Relaxed structures: Pm-3m SrTl(110) on Immm V3B4(001)

3 cells of SrTl(110) on 8 of V3B4(001), with [1-10] along [100]; the film is strained by +4.0% and −0.1% in the plane and −0.4% along its normal. The learned potential PET-MAD placed the film on the substrate, for up to three pairs of terminations. DFT then relaxed up to 6 Å on each side of the interface, with the rest of the substrate held and the rest of the film rigid, and the same atoms of each slab alone.

The interface (64 B, 15 Sr, 15 Tl and 48 V atoms), relaxed in r2SCAN+rVV10:
142
Lattice="5.9343 0 0 0 12.0874 0 0 0 38.4" pbc="T T F"
V 0.001 1.509 6.579
V 2.968 1.509 6.579
V 0.001 4.531 6.579
V 2.968 4.531 6.579
V 0.001 7.553 6.579
V 2.968 7.553 6.579
V 0.001 10.575 6.579
V 2.968 10.575 6.579
B 1.486 3.016 7.098
B 4.453 3.016 7.098
B 1.486 6.038 7.098
B 4.453 6.038 7.098
B 1.486 9.06 7.098
B 4.453 9.06 7.098
B 1.486 12.082 7.098
B 4.453 12.082 7.098
B 0 3.021 8.065
B 2.967 3.021 8.065
B 0 6.042 8.065
B 2.967 6.042 8.065
B 0 9.064 8.065
B 2.967 9.064 8.065
B 0 12.086 8.065
B 2.967 12.086 8.065
V 1.483 1.51 8.964
V 4.45 1.51 8.964
V 1.483 4.532 8.964
V 4.45 4.532 8.964
V 1.483 7.554 8.964
V 4.45 7.554 8.964
V 1.483 10.576 8.964
V 4.45 10.576 8.964
B -0.001 3.02 9.795
B 2.966 3.02 9.795
B -0.001 6.042 9.795
B 2.966 6.042 9.795
B -0.001 9.064 9.795
B 2.966 9.064 9.795
B -0.001 12.086 9.795
B 2.966 12.086 9.795
B 1.484 0 10.728
B 4.451 0 10.728
B 1.484 3.022 10.728
B 4.451 3.022 10.728
B 1.484 6.044 10.728
B 4.451 6.044 10.728
B 1.484 9.066 10.728
B 4.451 9.066 10.728
V 0 1.511 11.398
V 2.967 1.511 11.398
V 0 4.533 11.398
V 2.967 4.533 11.398
V 0 7.555 11.398
V 2.967 7.555 11.398
V 0 10.576 11.398
V 2.967 10.576 11.398
V 1.484 0 13.037
V 4.451 0 13.037
V 1.484 3.022 13.037
V 4.451 3.022 13.037
V 1.484 6.044 13.037
V 4.451 6.044 13.037
V 1.484 9.066 13.037
V 4.451 9.066 13.037
B 0 1.51 13.708
B 2.967 1.512 13.707
B 0 4.533 13.701
B 2.967 4.533 13.699
B 0 7.555 13.708
B 2.967 7.554 13.707
B 0 10.576 13.712
B 2.967 10.576 13.713
B 1.48 1.513 14.641
B 4.455 1.513 14.641
B 1.48 4.533 14.631
B 4.454 4.533 14.631
B 1.48 7.552 14.642
B 4.455 7.552 14.642
B 1.48 10.577 14.65
B 4.455 10.576 14.649
V 0 0.002 15.502
V 2.967 0.004 15.487
V 0 3.026 15.493
V 2.967 3.026 15.478
V 0 6.04 15.493
V 2.967 6.04 15.478
V 0 9.064 15.502
V 2.967 9.062 15.488
B 1.469 1.522 16.389
B 4.465 1.522 16.389
B 1.471 4.533 16.365
B 4.463 4.533 16.365
B 1.469 7.544 16.389
B 4.465 7.544 16.389
B 1.466 10.577 16.399
B 4.468 10.577 16.399
B 2.967 1.541 17.239
B 2.967 4.532 17.217
B 2.967 7.525 17.24
B 0 1.534 17.349
B 0 4.533 17.305
B 2.967 10.577 17.269
B 0 7.532 17.351
B 0 10.577 17.422
V 1.508 0.021 17.912
V 4.427 0.021 17.911
V 1.532 3.051 17.922
V 4.402 3.051 17.922
V 1.532 6.014 17.922
V 4.402 6.014 17.922
V 1.507 9.045 17.912
V 4.428 9.045 17.912
Tl 2.968 4.537 20.133
Tl 2.968 0.908 20.153
Tl 2.968 8.172 20.156
Sr 5.931 10.583 20.511
Sr 0 2.529 20.689
Sr 0 6.552 20.688
Sr 2.962 10.583 23.17
Sr 2.963 2.549 23.263
Sr 2.963 6.529 23.263
Tl 5.925 0.488 23.431
Tl 5.925 8.591 23.431
Tl 5.926 4.54 23.471
Tl 2.976 0.51 26.147
Sr 0.008 2.525 26.147
Tl 2.976 4.539 26.147
Sr 0.008 6.554 26.147
Tl 2.976 8.569 26.147
Sr 0.008 10.583 26.147
Sr 2.973 2.524 28.951
Sr 2.973 6.553 28.951
Sr 2.973 10.582 28.951
Tl 0.006 0.508 29.061
Tl 0.006 4.537 29.061
Tl 0.006 8.566 29.061
Tl 2.977 0.506 31.772
Tl 2.977 4.535 31.772
Tl 2.977 8.565 31.772
Sr 0.009 2.518 31.868
Sr 0.009 6.548 31.868
Sr 0.009 10.577 31.868

The strained slab of Pm-3m SrTl(110) alone (15 Sr and 15 Tl atoms), relaxed in r2SCAN+rVV10:
30
Lattice="5.9343 0 0 0 12.0874 0 0 0 25.6" pbc="T T F"
Sr 0.005 2.524 7.081
Sr 0.005 6.553 7.081
Sr 0.005 10.582 7.081
Tl 2.973 0.511 7.172
Tl 2.973 4.54 7.172
Tl 2.973 8.569 7.172
Tl 0.005 0.513 9.891
Tl 0.005 4.542 9.891
Tl 0.005 8.571 9.891
Sr 2.971 2.528 9.995
Sr 2.971 6.557 9.995
Sr 2.971 10.586 9.995
Tl 2.971 0.515 12.798
Sr 0.004 2.529 12.798
Tl 2.971 4.544 12.798
Sr 0.004 6.559 12.798
Tl 2.971 8.573 12.798
Sr 0.004 10.588 12.798
Sr 2.968 2.528 15.601
Sr 2.968 6.557 15.601
Sr 2.968 10.587 15.601
Tl 0.002 0.512 15.712
Tl 0.002 4.542 15.712
Tl 0.002 8.571 15.712
Tl 2.973 0.511 18.423
Tl 2.973 4.54 18.423
Tl 2.973 8.569 18.423
Sr 0.004 2.523 18.519
Sr 0.004 6.552 18.519
Sr 0.004 10.581 18.519
